Relaxed crystal structures

Cs2Mg3SiAs4 (C222), relaxed in r2SCAN:
{"group": "C222", "cell": {"a": 6.147, "b": 15.19, "c": 6.138}, "sites": [["Cs", "4k", 0.25, 0.25, 0.2471], ["Mg", "2a", 0, 0, 0], ["Mg", "2b", 0, 0.5, 0], ["Mg", "2c", 0.5, 0, 0.5], ["Si", "2d", 0, 0, 0.5], ["As", "8l", 0.2264, 0.0949, 0.7262]]}

Mg3AsP (P3m1), relaxed in r2SCAN:
{"group": "P3m1", "cell": {"a": 4.202, "c": 6.638}, "sites": [["Mg", "1a", 0, 0, 0], ["Mg", "1b", "1/3", "2/3", 0.6521], ["Mg", "1c", "2/3", "1/3", 0.365], ["As", "1b", "1/3", "2/3", 0.2324], ["P", "1c", "2/3", "1/3", 0.7636]]}

LiMgAlAs2 (P-4m2), relaxed in r2SCAN:
{"group": "P-4m2", "cell": {"a": 4.173, "c": 5.96}, "sites": [["Al", "1a", 0, 0, 0], ["Mg", "1c", 0.5, 0.5, 0.5], ["Li", "1d", 0, 0, 0.5], ["As", "2g", 0, 0.5, 0.2353]]}

LiMgAlAs2 (P3m1), relaxed in r2SCAN:
{"group": "P3m1", "cell": {"a": 4.184, "c": 6.809}, "sites": [["Li", "1a", 0, 0, 0], ["Al", "1b", "1/3", "2/3", 0.5787], ["Mg", "1c", "2/3", "1/3", 0.3067], ["As", "1b", "1/3", "2/3", 0.2045], ["As", "1c", "2/3", "1/3", 0.7071]]}

Mg3SbAs (P3m1), relaxed in r2SCAN:
{"group": "P3m1", "cell": {"a": 4.424, "c": 6.987}, "sites": [["Mg", "1a", 0, 0, 0], ["Mg", "1b", "1/3", "2/3", 0.6171], ["Mg", "1c", "2/3", "1/3", 0.3399], ["As", "1b", "1/3", "2/3", 0.2333], ["Sb", "1c", "2/3", "1/3", 0.771]]}

Mg3AsP (P-3m1), relaxed in r2SCAN:
{"group": "P-3m1", "cell": {"a": 4.202, "c": 13.275}, "sites": [["Mg", "2c", 0, 0, 0.2553], ["Mg", "2d", "1/3", "2/3", 0.0718], ["Mg", "2d", "1/3", "2/3", 0.5714], ["As", "2d", "1/3", "2/3", 0.8633], ["P", "2d", "1/3", "2/3", 0.3709]]}
